Relaxed surfaces of CsLiMg3B8F32 (P-1)

Miller indices refer to the conventional cell with roughly a = 8.3 Å, b = 9.6 Å, c = 8.9 Å, alpha = 90.0°, beta = 90.0°, gamma = 90.0°. A slab's termination, or an adsorbate's site, needn't be the most stable one. Unless it was free, the lattice is the bulk crystal's, which may come from another functional.

A (001) slab (32 B, 4 Cs, 128 F, 4 Li and 12 Mg atoms), relaxed in r2SCAN with the first 94 atoms held:
180
Lattice="9.5735 0 0 0.0075 16.5858 0 0 0 34.2103" pbc="T T F"
Li 0 0 12.648
Mg 4.787 0 12.648
Li 0.004 8.293 12.648
Mg 4.79 8.293 12.648
Mg 2.38 4.152 12.717
Mg 2.384 12.445 12.717
F 8.267 2.953 13.736
F 7.673 5.682 13.719
F 8.27 11.246 13.736
F 7.676 13.975 13.719
F 5.284 1.538 13.796
F 5.631 3.801 13.756
F 1.082 7.106 13.849
F 5.87 7.094 13.803
F 7.997 7.949 13.832
F 3.216 7.951 13.791
F 5.287 9.831 13.796
F 5.634 12.093 13.756
F 1.086 15.399 13.849
F 5.874 15.387 13.803
F 3.219 16.244 13.791
F 8.001 16.242 13.832
F 0.485 1.529 13.868
F 3.499 2.972 13.857
F 0.816 3.799 13.877
F 2.881 5.686 13.867
F 0.489 9.822 13.868
F 3.503 11.265 13.857
F 0.82 12.092 13.877
F 2.885 13.979 13.867
B 9.548 2.731 14.336
B 4.828 2.777 14.345
B 2.368 6.938 14.346
B 7.204 6.907 14.295
B 9.552 11.024 14.336
B 4.832 11.07 14.345
B 2.372 15.23 14.346
B 7.208 15.2 14.295
F 7.21 6.823 15.647
F 7.214 15.116 15.647
F 4.886 2.787 15.674
F 9.444 2.753 15.688
F 2.403 6.986 15.7
F 9.448 11.046 15.688
F 4.89 11.08 15.674
F 2.407 15.279 15.7
Cs 9.527 8.279 17.105
Cs 9.531 16.572 17.105
F 7.074 1.279 18.511
F 0.033 5.513 18.523
F 4.591 5.478 18.536
F 7.078 9.572 18.511
F 0.037 13.806 18.523
F 4.595 13.771 18.536
F 2.267 1.442 18.563
F 2.27 9.735 18.563
B 7.109 1.328 19.864
B 2.273 1.358 19.915
B 4.649 5.489 19.866
B 9.503 5.534 19.874
B 7.112 9.621 19.864
B 2.277 9.651 19.915
B 4.653 13.782 19.866
B 9.506 13.827 19.874
F 6.596 2.58 20.343
F 8.661 4.467 20.333
F 8.992 6.737 20.343
F 6.599 10.873 20.343
F 8.665 12.76 20.333
F 8.995 15.03 20.343
F 1.48 0.316 20.379
F 6.261 0.314 20.419
F 3.607 1.171 20.408
F 8.395 1.159 20.361
F 5.978 5.293 20.353
F 4.193 6.727 20.414
F 1.484 8.609 20.379
F 6.265 8.607 20.419
F 3.611 9.464 20.408
F 8.398 9.452 20.361
F 5.982 13.586 20.353
F 4.197 15.02 20.414
F 1.804 2.583 20.491
F 3.846 4.465 20.454
F 1.21 5.313 20.474
F 1.808 10.876 20.491
F 3.85 12.758 20.454
F 1.214 13.606 20.474
Mg 7.097 4.113 21.493
Mg 7.101 12.406 21.493
Mg 4.69 8.266 21.563
Li 9.477 8.266 21.563
Mg 4.694 16.558 21.563
Li 9.481 16.558 21.563
Cs 0.035 0.031 8.51
F 7.124 1.323 9.579
F 2.397 1.488 9.626
F 0.107 5.467 9.61
F 4.678 5.469 9.622
F 7.179 9.623 9.609
F 0.149 13.837 9.6
F 4.723 13.825 9.614
F 2.404 9.771 9.664
B 7.186 1.365 10.945
B 0.029 5.537 10.948
B 7.216 9.644 10.948
B 2.391 1.393 10.989
B 4.747 5.501 10.953
B 2.375 9.682 11
B 4.763 13.822 10.952
B 0.034 13.855 10.962
F 1.587 0.335 11.41
F 8.493 1.18 11.389
F 6.688 2.598 11.437
F 8.774 4.444 11.446
F 6.081 5.3 11.426
F 9.094 6.716 11.447
F 6.677 10.908 11.442
F 8.759 12.812 11.414
F 6.085 13.636 11.447
F 9.095 15.081 11.394
F 6.362 0.334 11.492
F 3.717 1.195 11.477
F 3.955 4.464 11.549
F 1.324 5.307 11.544
F 4.296 6.73 11.501
F 6.354 8.631 11.504
F 1.587 8.662 11.498
F 3.712 9.507 11.529
F 8.478 9.495 11.493
F 3.949 12.812 11.523
F 4.298 15.07 11.483
F 1.908 2.594 11.568
F 1.912 10.934 11.574
F 1.309 13.659 11.564
Mg 7.207 4.162 12.584
Mg 7.195 12.408 12.583
Mg 2.27 4.103 21.626
Mg 2.29 12.443 21.627
F 7.569 5.672 22.642
F 8.176 11.193 22.647
F 7.573 13.918 22.636
F 5.181 1.535 22.71
F 8.153 2.959 22.667
F 5.522 3.801 22.662
F 5.76 7.07 22.733
F 3.115 7.931 22.718
F 5.187 9.781 22.728
F 5.536 12.039 22.687
F 5.772 15.344 22.682
F 1.007 15.356 22.717
F 3.13 16.22 22.707
F 7.898 16.189 22.712
F 0.383 1.549 22.763
F 3.396 2.966 22.784
F 0.703 3.821 22.764
F 2.789 5.667 22.773
F 0.984 7.085 22.821
F 7.89 7.931 22.801
F 0.39 9.77 22.817
F 3.4 11.215 22.763
F 0.726 12.04 22.796
F 2.807 13.943 22.768
B 7.086 6.872 23.221
B 9.451 10.996 23.248
B 7.11 15.169 23.21
B 9.448 2.728 23.262
B 4.73 2.765 23.258
B 2.291 6.9 23.265
B 4.721 11.029 23.259
B 2.269 15.207 23.263
F 7.08 15.08 24.546
F 4.799 2.797 24.588
F 9.37 2.799 24.6
F 7.08 6.778 24.584
F 2.353 6.942 24.631
F 4.761 11.026 24.596
F 9.336 11.015 24.61
F 2.306 15.228 24.601
Cs 9.442 8.234 25.7

A (100) slab (16 B, 2 Cs, 64 F, 2 Li and 6 Mg atoms), relaxed in r2SCAN with the first 45 atoms held:
90
Lattice="8.9158 0 0 0.1076 9.5729 0 0 0 34.0407" pbc="T T F"
F 1.101 1.892 13.405
F 1.303 6.682 13.401
B 7.343 9.566 13.534
B 7.282 4.847 13.579
F 5.953 4.92 13.594
F 5.991 9.477 13.56
F 7.755 3.512 13.774
F 7.929 8.278 13.753
F 7.707 0.83 14.6
F 7.883 5.643 14.601
Mg 8.886 2.38 14.95
Mg 0.163 7.196 14.938
F 1.166 3.934 15.286
F 1.342 8.746 15.288
F 1.12 1.298 16.134
F 1.294 6.064 16.114
F 3.058 0.099 16.328
B 1.767 4.73 16.309
F 3.096 4.657 16.294
B 1.706 0.01 16.354
F 7.746 2.895 16.487
F 7.948 7.684 16.483
F 1.217 4.28 17.549
F 6.018 7.243 17.63
F 1.343 9.077 17.558
B 7.265 2.387 17.74
B 7.371 7.222 17.71
F 5.912 2.437 17.793
F 7.748 1.096 17.907
F 7.849 5.882 17.895
F 7.833 3.228 18.752
F 7.846 8.009 18.751
Li 0.026 0.003 19.09
Cs 4.483 0.003 19.09
Mg 0.079 4.79 19.09
F 1.228 1.57 19.43
F 1.242 6.352 19.428
F 1.226 3.698 20.286
F 1.326 8.484 20.274
F 3.162 7.143 20.388
B 1.809 7.193 20.441
B 1.704 2.358 20.471
F 7.731 0.502 20.623
F 3.056 2.337 20.551
F 7.857 5.3 20.632
F 7.656 2.699 8.078
F 6.798 7.61 8.647
F 8.984 8.114 9.196
B 7.263 2.341 9.317
B 7.825 7.416 9.511
F 5.916 2.468 9.563
F 8.154 5.988 9.552
F 7.676 1.035 9.656
F 7.963 3.235 10.286
Cs 4.823 9.485 10.688
Mg 8.927 4.774 10.842
F 7.462 7.795 10.821
Li 8.878 9.484 10.774
F 1.17 1.376 11.155
F 1.386 6.143 11.176
F 1.241 3.566 11.829
F 1.241 8.342 11.822
B 1.675 2.221 12.128
B 1.819 7.124 12.134
F 3.027 2.168 12.197
F 3.171 7.186 12.152
F 7.706 0.507 12.338
F 7.831 5.295 12.342
F 1.127 1.878 21.693
F 1.324 6.674 21.691
B 7.291 0.105 21.877
F 6.011 4.764 21.882
B 7.332 4.93 21.908
F 6.073 9.398 21.889
F 8.018 3.734 22.277
F 8.16 8.528 22.267
F 7.596 1.134 22.829
F 7.73 5.945 22.826
Mg 0.14 2.4 23.309
Mg 0.29 7.204 23.287
F 1.691 3.705 23.629
F 1.794 8.54 23.659
F 0.917 5.728 24.437
F 0.803 0.949 24.462
B 1.141 4.355 24.781
B 1.197 9.16 24.808
F 8.785 3.689 24.888
F 8.874 8.438 24.896
F 1.89 4.244 25.873
F 1.938 9.082 25.907

A (10-1) slab (16 B, 2 Cs, 64 F, 2 Li and 6 Mg atoms), relaxed in r2SCAN with the first 37 atoms held:
90
Lattice="9.5735 0 0 -0.104 12.1946 0 0 0 27.7751" pbc="T T F"
F 1.48 5.436 11.788
F 6.261 5.467 11.814
B 2.273 4.387 12.234
B 7.109 4.37 12.176
Mg 4.687 6.536 12.345
Li 9.473 6.536 12.345
F 0.978 8.225 12.297
F 5.766 8.199 12.256
F 8.395 4.848 12.392
F 3.607 4.874 12.433
B 2.264 8.703 12.513
B 7.1 8.686 12.456
F 3.112 7.606 12.875
F 7.893 7.636 12.901
F 7.106 9.732 13.317
F 6.596 3.866 13.418
F 1.804 3.972 13.522
F 2.299 9.659 13.472
F 0.033 0.534 14.321
F 4.591 0.567 14.305
F 5.183 6.326 14.253
F 0.385 6.385 14.295
F 8.661 2.571 14.791
F 3.846 2.661 14.873
B 4.649 1.532 15.22
F 8.166 5.318 15.246
B 9.503 1.507 15.258
Mg 7.097 3.66 15.325
F 3.399 5.393 15.343
F 5.978 2.022 15.409
Mg 2.28 3.754 15.427
Cs 9.423 9.805 15.376
F 1.21 2.097 15.506
B 4.728 5.883 15.532
B 9.448 5.907 15.494
F 5.53 4.753 15.879
F 0.716 4.843 15.961
F 5.738 10.058 7.844
F 0.143 0.226 8.045
F 9.477 6.097 8.233
F 4.745 6 8.303
F 5.294 0.045 8.369
F 3.656 7.988 8.641
F 8.427 8.107 8.619
F 3.638 10.601 8.71
B 5.029 10.959 8.706
F 0.929 10.498 8.938
F 8.228 10.81 8.895
B 4.609 7.034 9.136
B 9.354 7.123 9.113
B 9.467 11.522 9.059
F 1.048 7.813 9.232
F 5.835 7.737 9.323
Mg 7.016 9.33 9.319
Mg 2.345 9.267 9.367
Cs 9.505 2.983 9.65
F 5.561 10.616 9.981
F -0.042 12.078 10.294
F 4.149 6.66 10.42
F 8.954 6.71 10.362
F 7.575 9.095 11.149
F 7.067 3.42 11.198
F 2.764 9.209 11.231
F 2.276 3.347 11.35
F 8.989 1.028 16.446
F 4.787 6.863 16.423
F 9.341 6.893 16.408
F 4.175 1.104 16.464
F 1.833 11.681 16.546
F 7.557 3.433 17.195
F 2.843 3.48 17.285
F 6.099 11.783 17.314
F 1.696 9.82 17.834
B 1.972 11.163 17.835
Mg 4.733 0.659 18.303
F 5.908 2.256 18.285
F 3.335 11.38 18.273
F 1.138 2.415 18.374
Li 9.401 0.943 18.467
B 7.098 3.035 18.528
F 6.589 9.884 18.522
B 6.688 11.223 18.515
B 2.397 2.957 18.581
F 7.995 11.669 18.62
F 1.137 11.864 18.711
F 3.307 1.888 18.906
F 8.061 2.201 19.058
F 6.821 4.119 19.257
F 2.444 3.923 19.501
F 5.864 11.853 19.528

A (1-11) slab (24 B, 3 Cs, 96 F, 3 Li and 9 Mg atoms), relaxed in r2SCAN with the first 74 atoms held:
135
Lattice="12.1576 0 0 -5.562 11.3824 0 0 0 33.1931" pbc="T T F"
F 3.168 9.159 12.735
F -0.262 11.014 12.664
F 7.494 0.261 12.827
F 9.997 1.535 12.842
F 5.695 10.42 12.775
F -4.231 10.966 12.776
Mg 3.812 11.04 12.789
B 9.615 2.834 13.316
F 3.639 6.993 13.305
B 6.235 0.145 13.5
F 6.581 7.313 13.465
F 5.872 1.394 13.987
Li 6.52 3.29 14.039
F -1.536 3.398 14.028
F 4.589 3.869 14.018
F 8.45 2.711 14.06
F 2.418 3.182 14.05
F 7.167 5.186 14.091
B 6.805 6.436 14.578
F 0.896 10.65 14.613
B 3.424 3.746 14.762
F 3.838 10.97 14.774
F 3.042 5.045 15.237
F 5.545 6.319 15.252
Mg 3.665 6.923 15.289
F -0.449 6.997 15.302
F 1.782 7.542 15.303
F 4.309 8.804 15.343
F 7.739 6.948 15.415
F 3.704 2.966 15.93
B 4.051 10.099 15.886
F 6.585 3.279 16.042
B 0.576 7.433 16.073
F -3.194 10.731 16.515
F 7.101 1.12 16.627
Cs -2.378 4.935 16.597
F 0.301 8.75 16.566
F 2.804 10.008 16.577
Mg 0.92 10.626 16.597
F -0.964 11.245 16.616
F 5.033 10.522 16.679
B 6.825 2.437 17.12
F 0.816 6.591 17.151
F 3.698 6.905 17.263
B -2.212 11.154 17.307
F -0.338 2.922 17.778
F 3.092 1.067 17.85
F 5.619 2.328 17.89
Mg 3.736 2.948 17.904
F 7.85 2.874 17.891
F 1.856 3.552 17.941
F 4.359 4.825 17.956
B 3.977 6.124 18.431
F -1.999 10.283 18.419
B 0.597 3.435 18.615
F 0.943 10.603 18.58
F 0.234 4.684 19.102
F 4.983 6.688 19.143
F -1.049 7.159 19.133
F 2.812 6.001 19.175
F 8.937 6.473 19.165
Li 0.882 6.58 19.154
F 1.529 8.476 19.206
F 0.82 2.557 19.728
B 1.166 9.726 19.693
F 3.762 2.878 19.888
B -2.214 7.036 19.877
F -2.596 8.335 20.351
F -0.093 9.609 20.366
Mg -1.973 10.213 20.404
F 6.071 10.287 20.417
F -3.856 10.832 20.418
F 4.233 0.711 20.458
F 2.101 10.238 20.529
F 0.187 4.4 8.335
F 10.22 3.478 8.359
F -0.051 2.149 8.631
F 9.954 0.23 8.741
B -0.586 3.441 8.846
F 7.705 0.118 9.205
Li 11.692 0.489 9.224
B 8.918 0.421 9.673
F 7.556 7.114 9.732
F -2.749 5.695 9.854
F -2.465 7.962 9.922
F 8.986 1.789 10.114
F 7.363 4.025 10.068
F 5.096 3.693 10.181
Mg 9.322 3.743 10.197
F -0.803 3.574 10.265
B -3.269 6.955 10.268
F 3.716 11.018 10.817
F 0.073 0.008 10.917
B 6.19 4.071 10.895
F 6.046 5.433 11.325
F 2.505 7.443 11.366
F 4.731 7.95 11.522
F 7.151 9.234 11.474
Mg 6.618 7.308 11.553
F 8.622 6.868 11.664
Cs 3.354 1.653 11.793
F 6.399 3.265 11.998
B 6.896 10.522 12.027
F 9.325 3.628 12.139
B 3.451 7.865 12.205
B 3.939 1.997 21.021
F -1.92 6.236 21.013
F 0.885 6.534 21.111
B -5.057 10.688 21.217
F -1.238 3.011 21.419
F 0.245 0.637 21.714
F 2.667 1.931 21.665
Mg 0.737 2.531 21.714
F 4.9 2.428 21.826
F 1.266 4.417 21.907
B 1.057 5.81 22.28
F 7.32 9.846 22.26
F -1.821 10.148 22.342
Cs 4.455 8.35 22.439
F 8.028 6.121 22.488
B 10.54 2.897 22.803
F 9.713 1.877 23.036
F -0.14 5.852 23.047
Mg -2.173 6.126 22.998
F 2.125 6.241 22.998
F 0.076 9.093 23.126
F 9.999 4.139 23.2
F -1.946 8.026 23.204
F -0.33 2.723 23.429
B -1.245 9.297 23.387
B 7.501 6.09 23.856
F 6.84 4.941 24.086
F 6.748 7.22 24.059
F 8.748 6.15 24.597
F -1.538 9.812 24.59

A (010) slab (16 B, 2 Cs, 64 F, 2 Li and 6 Mg atoms), relaxed in r2SCAN with the first 49 atoms held:
90
Lattice="8.2929 0 0 0.0274 8.9157 0 0 0 35.729" pbc="T T F"
F 7.98 7.808 12.711
F 3.001 7.745 12.997
F 1.2 1.197 13.18
F 4.494 1.153 13.418
F 6.757 1.197 13.763
F 5.508 3.079 14.14
B 5.518 1.75 14.213
Mg 0.002 0.054 14.272
B 2.806 7.273 14.331
F 2.817 5.945 14.405
F 1.568 7.827 14.781
F 3.831 7.871 15.127
F 7.124 7.827 15.365
F 5.323 1.278 15.548
F 0.344 1.215 15.834
F 2.61 1.295 16.166
F 1.31 3.133 16.625
Mg 4.144 0.15 16.68
B 1.359 1.78 16.675
F 6.854 5.997 16.726
B 6.938 7.349 16.705
F 5.713 7.931 17.168
F 7.981 7.822 17.492
F 2.984 7.92 17.763
F 1.191 1.297 17.966
F 4.498 1.328 18.231
F 6.768 1.322 18.56
F 2.785 5.982 18.962
Li 0.004 0.108 19.059
B 5.566 1.796 19.067
Cs 0.018 4.565 19.059
B 2.763 7.335 19.051
F 5.544 3.149 19.155
F 1.561 7.809 19.557
F 3.831 7.803 19.887
F 7.138 7.834 20.151
F 5.345 1.211 20.355
F 0.348 1.309 20.626
F 2.616 1.2 20.95
Mg 4.157 0.065 21.438
B 1.391 1.781 21.413
F 1.475 3.134 21.391
B 6.97 7.351 21.443
F 7.019 5.998 21.493
F 5.719 7.836 21.951
F 7.985 7.916 22.283
F 3.006 7.853 22.57
F 1.205 1.304 22.752
F 4.498 1.26 22.991
F 4.589 1.284 8.614
F 2.554 6.324 8.795
F 6.851 1.059 8.953
F 1.564 8.336 9.259
B 5.622 1.607 9.424
F 5.784 2.962 9.618
Cs 0.082 4.405 9.692
Li 8.173 0.076 9.803
B 2.312 7.246 9.775
F 3.561 7.768 10.281
F 7.195 7.592 10.572
F 5.406 0.998 10.743
F 1.609 6.692 10.833
F 0.397 1.408 11.045
F 2.643 1.175 11.41
Mg 4.178 8.859 11.813
B 1.453 1.769 11.901
B 6.983 7.182 11.896
F 1.576 3.114 11.979
F 7.034 5.837 12.018
F 5.717 7.686 12.325
F 6.793 1.419 23.22
F 5.52 3.317 23.157
B 5.566 2.054 23.557
Mg 8.255 0.188 23.862
B 2.773 7.392 23.9
F 2.893 6.076 24.015
F 1.495 7.87 24.294
F 3.729 8.095 24.722
F 5.397 1.896 24.97
F 6.912 8.282 24.995
F 2.73 2.092 25.225
F 0.591 1.255 25.434
Mg 4.076 0.714 25.827
B 1.694 1.744 26.17
F 6.166 6.612 26.383
B 6.626 7.87 26.388
F 2.356 0.647 26.85
F 5.511 8.778 26.778
F 1.366 2.736 26.989
F 7.694 8.148 27.154

A (011) slab (24 B, 3 Cs, 96 F, 3 Li and 9 Mg atoms), relaxed in r2SCAN with the first 38 atoms held:
135
Lattice="8.2929 0 0 0.0231 13.0086 0 0 0 37.2191" pbc="T T F"
F 6.764 1.189 15.885
F 1.306 3.839 15.907
F 5.71 10.076 16.414
F 2.813 7.377 16.473
B 5.562 1.138 16.577
F 7.976 9.886 16.697
F 2.997 9.632 16.845
Mg 4.176 11.229 16.908
F 5.364 12.802 17.018
F 0.367 12.669 17.274
B 2.802 8.331 17.401
F 2.635 12.357 17.414
F 5.54 1.988 17.632
F 6.85 5.704 18.084
F 1.564 8.374 18.113
B 1.41 12.41 18.155
F 3.826 8.15 18.38
F 7.12 7.945 18.509
Cs 0.014 3.018 18.61
Mg 0.025 9.523 18.61
F 1.224 11.101 18.711
F 4.517 10.896 18.839
F 1.471 0.333 19.135
B 6.934 6.636 19.064
F 6.78 10.671 19.106
F 2.78 4.049 19.587
F 5.709 6.689 19.805
B 5.542 10.715 19.818
F 7.976 6.376 19.945
F 2.979 6.243 20.201
Mg 4.167 7.816 20.311
F 5.346 9.413 20.374
F 0.367 9.16 20.522
B 2.759 4.899 20.642
F 5.531 11.668 20.746
F 2.633 8.969 20.805
F 7.015 2.198 21.312
F 1.557 4.848 21.334
F 6.274 6.885 7.935
F 7.075 4.146 8.034
Li 7.742 5.831 8.197
F 4.28 5.771 8.357
F 4.419 8.07 8.549
F 6.665 1.989 8.697
B 5.086 6.919 8.683
B 6.82 3.253 9.094
F 0.665 5.997 9.534
F 5.644 3.737 9.779
F 2.822 1.211 9.953
F 7.896 3.416 10.018
F 5.432 6.627 10.059
F 2.962 3.491 10.17
Mg 4.219 5.001 10.26
F 2.684 6.22 10.572
B 2.803 2.214 10.831
B 1.28 6.195 10.789
F 0.858 7.35 11.36
F 1.573 2.286 11.542
F 6.784 12.592 11.548
F 1.011 5.077 11.62
F 3.836 2.129 11.796
F 7.076 1.825 11.942
Mg 8.278 3.384 11.987
F 4.49 4.87 12.182
F 6.743 4.572 12.348
Cs 0.058 10.088 12.43
B 6.866 0.528 12.526
F 2.857 11.053 12.971
B 5.551 4.676 13.143
F 5.648 0.622 13.254
F 7.915 0.266 13.385
F 2.958 0.237 13.598
F 5.338 3.405 13.732
Mg 4.139 1.803 13.788
F 0.385 3.264 13.882
F 5.614 5.67 14.014
B 2.795 11.895 14.05
F 2.631 2.997 14.217
F 1.572 11.805 14.693
F 6.99 9.095 14.794
B 1.363 2.939 14.914
F 3.845 11.612 14.959
F 7.144 11.337 15.139
F 1.155 1.637 15.32
Li 8.292 13.001 15.443
F 4.494 1.442 15.651
B 6.956 10.083 15.744
F 3.826 4.62 21.54
B 1.378 8.896 21.539
F 7.105 4.447 21.601
Li 0.017 6.018 21.985
F 1.22 7.598 21.976
B 6.963 3.205 22.229
F 4.51 7.484 22.22
F 2.5 0.561 22.293
F 6.757 7.123 22.377
F 1.327 9.819 22.501
F 5.724 3.174 22.923
F 3.066 2.61 23.123
B 5.588 7.144 23.127
F 7.993 3.062 23.184
B 2.71 1.252 23.424
F 6.777 11.781 23.444
Mg 4.141 4.208 23.516
F 5.299 5.818 23.588
F 0.328 5.669 23.84
F 2.573 5.261 24.066
F 3.755 0.702 24.211
F 1.557 1.33 24.236
F 5.646 8.005 24.159
F 7.203 0.815 24.39
B 7.084 12.404 24.604
B 1.312 5.328 24.768
Mg 0.016 2.314 25.028
F 8.214 11.921 25.217
F 4.442 3.585 25.349
F 1.054 4.017 25.255
F 3.56 11.085 25.447
F 5.987 12.29 25.534
F 6.652 3.155 25.713
F 1.379 6.233 25.772
Mg 4.189 12.925 26.023
Cs 8.109 9.082 26.145
B 5.356 3.051 26.324
F 5.063 1.667 26.464
F 4.93 9.565 26.547
F 2.456 0.457 26.743
B 3.871 10.416 26.7
F 0.476 1.625 26.764
F 2.741 9.82 27.184
F 2.424 2.634 27.435
B 1.729 1.469 27.512
F 5.305 3.717 27.472
F 4.273 11.544 27.513
F 1.459 1.002 28.739
